Relaxed surfaces of BaNaTiTaO6 (F-43m)

Miller indices refer to the conventional cell with roughly a = 7.9 Å. A slab's termination, or an adsorbate's site, needn't be the most stable one. Unless it was free, the lattice is the bulk crystal's, which may come from another functional.

A (100) slab (3 Ba, 3 Na, 18 O, 3 Ta and 3 Ti atoms), relaxed in r2SCAN with the first 10 atoms held:
30
Lattice="5.6123 0 0 0 5.6123 0 0 0 25.7295" pbc="T T F"
Ti 2.806 0 11.869
O 1.409 1.397 11.869
O 4.203 1.397 11.869
Ta 0 2.806 11.869
O 1.409 4.215 11.869
O 4.203 4.215 11.869
O 2.806 0 13.844
Ba 0 0 13.853
O 0 2.806 13.861
Na 2.806 2.806 13.853
O 1.407 1.407 7.77
O 4.205 1.407 7.77
O 1.407 4.205 7.77
O 4.205 4.205 7.77
Ta 2.806 0 7.933
Ti 0 2.806 7.955
Na 0 0 9.64
O 2.806 0 9.778
O 0 2.806 9.761
Ba 2.806 2.806 9.841
O 1.406 1.409 15.887
O 4.207 1.409 15.887
O 1.406 4.203 15.887
O 4.207 4.203 15.887
Ta 2.806 0 15.972
Ti 0 2.806 16.037
Na 0 0 17.455
O 0 2.806 17.823
O 2.806 0 17.863
Ba 2.806 2.806 17.919

A (110) slab (4 Ba, 4 Na, 24 O, 4 Ta and 4 Ti atoms), relaxed in r2SCAN:
40
Lattice="5.6123 0 0 0 7.937 0 0 0 27.0363" pbc="T T F"
O 1.376 5.913 7.918
O 4.236 5.913 7.918
O 2.806 0.343 8.777
Ba 0 7.825 8.832
Ta 2.806 5.728 8.99
O 2.806 3.774 9.139
Na 0 4.412 9.101
Ti 2.806 1.916 9.609
O 1.371 1.846 10.668
O 4.241 1.846 10.668
O 1.413 6.029 10.673
O 4.2 6.029 10.673
Ti 0 6.062 11.885
O 0 3.94 12.001
Ba 2.806 4.027 12.122
Na 2.806 7.818 12.146
O 0 7.911 12.147
Ta 0 2.007 12.216
O 1.402 1.977 13.504
O 4.21 1.977 13.504
O 1.404 5.945 13.532
O 4.208 5.945 13.532
Ta 2.806 5.975 14.821
Ba 0 0.059 14.914
Na 0 3.849 14.891
O 2.806 3.942 14.889
O 2.806 7.909 15.035
Ti 2.806 2.093 15.151
O 1.394 2.06 16.363
O 4.219 2.06 16.363
O 1.435 5.814 16.368
O 4.178 5.814 16.368
Ti 0 5.885 17.427
Na 2.806 0.444 17.936
O 0 7.743 17.898
Ta 0 1.759 18.046
Ba 2.806 3.856 18.204
O 0 4.311 18.26
O 1.43 1.945 19.119
O 4.182 1.945 19.119

A (211) slab (7 Ba, 7 Na, 42 O, 7 Ta and 7 Ti atoms), relaxed in r2SCAN with the first 26 atoms held:
70
Lattice="5.6123 0 0 0 13.7473 0 0 0 27.1477" pbc="T T F"
O 2.806 4.587 11.947
Ti 0 1.146 11.954
Ba 0 4.582 11.954
Ta 0 8.019 11.954
Na 0 11.456 11.954
O 2.806 11.451 11.96
O 1.397 2.286 12.76
O 4.215 2.286 12.76
O 1.409 9.17 12.767
O 4.203 9.17 12.767
O 0 0.005 13.567
Ba 2.806 0 13.574
Ta 2.806 3.437 13.574
O 0 6.869 13.581
Na 2.806 6.874 13.574
Ti 2.806 10.31 13.574
O 1.397 4.587 14.387
O 4.215 4.587 14.387
O 1.409 11.451 14.381
O 4.203 11.451 14.381
Na 0 2.291 15.194
O 2.806 2.286 15.201
Ti 0 5.728 15.194
Ba 0 9.165 15.194
O 2.806 9.17 15.187
Ta 0 12.602 15.194
O 0.059 2.62 7.382
O 5.483 9.511 7.609
Na 5.147 7.326 8.327
Ba 5.587 0.222 8.399
O 2.82 7.068 8.819
O 2.802 0.329 8.887
Ta 0.129 3.626 8.876
Ti 5.591 10.499 8.973
O 1.738 4.422 9.342
O 4.424 4.872 9.267
O 1.446 11.609 9.299
O 4.164 11.626 9.333
Ti 2.837 5.933 10.1
O 5.545 2.305 10.208
Ta 2.796 12.797 10.223
Ba 2.782 9.235 10.317
O 5.599 9.312 10.387
Na 2.847 2.348 10.544
O 1.339 0.035 11.143
O 1.361 6.901 11.076
O 4.198 6.947 11.128
O 4.24 0.036 11.161
O 4.281 0.028 16.046
O 1.371 6.8 15.976
O 4.213 6.79 16.021
O 1.395 13.714 16.03
Na 2.797 11.261 16.65
O 0.005 4.379 16.793
Ba 2.819 4.505 16.775
O 5.596 11.461 16.889
Ti 2.813 0.818 17.013
Ta 2.803 7.867 16.968
O 1.406 9.094 17.703
O 4.12 9.132 17.719
O 1.451 2.075 17.941
O 4.12 2.134 18.031
Ta 0.014 3.209 18.249
Ti 5.588 10.123 18.207
O 2.695 6.653 18.335
O 2.823 13.367 18.265
Ba 5.611 13.401 18.76
Na 0.603 6.422 19.205
O 0.002 11.042 19.649
O 0.141 4.247 19.708

A (210) slab (6 Ba, 6 Na, 36 O, 6 Ta and 6 Ti atoms), relaxed in r2SCAN with the first 30 atoms held:
60
Lattice="7.937 0 0 -3.9685 8.8738 0 0 0 27.3471" pbc="T T F"
O 5.953 1.778 11.45
O 1.984 1.771 11.464
Ta -1.984 6.212 11.457
O 0.008 6.212 11.457
Ti 1.984 6.212 11.457
O 3.96 6.212 11.457
Na 0 3.55 12.344
Ba 3.969 3.55 12.344
O -1.984 7.994 12.348
O 1.984 7.979 12.341
O 0.008 0.887 13.232
Ti 1.984 0.887 13.232
O 3.96 0.887 13.232
Ta 5.953 0.887 13.232
O -1.984 5.321 13.239
O 1.984 5.328 13.224
O 1.984 2.655 14.115
O 5.953 2.67 14.123
Ba 0 7.099 14.119
Na 3.969 7.099 14.119
O 1.984 0.004 14.999
Ti -1.984 4.437 15.006
O -0.008 4.437 15.006
Ta 1.984 4.437 15.006
O 3.977 4.437 15.006
O 1.984 8.87 15.014
Ba 0 1.775 15.894
Na 3.969 1.775 15.894
O -1.984 6.204 15.89
O 1.984 6.219 15.898
O 2.012 3.84 8.018
Ba 0.201 5.509 8.775
O 2.043 0.95 8.869
Na 3.71 5.381 9.115
O -0.3 2.562 9.262
Ta 2.167 2.68 9.429
O 4.158 2.757 9.479
O -2.044 6.818 9.673
O 2.022 6.99 9.768
Ti 5.998 2.761 9.926
Ba -3.867 8.787 10.266
Na -0.382 8.818 10.55
O -1.833 4.358 10.668
O 1.916 4.38 10.668
Ti 2.012 8.108 16.657
O 0.071 7.858 16.804
O 1.924 3.647 16.916
O 5.982 3.588 16.931
Ta -1.896 7.902 16.883
O 3.887 7.931 16.862
Na -0.159 5.442 17.424
O 2.039 0.922 17.512
O 5.883 0.786 17.773
Ba 4.114 5.373 18.021
Ti 2.038 2.475 18.317
O -1.962 6.989 18.457
Ta 6.091 2.649 18.561
O 0.076 2.578 18.734
O 3.759 2.667 18.715
O 5.762 3.942 19.743
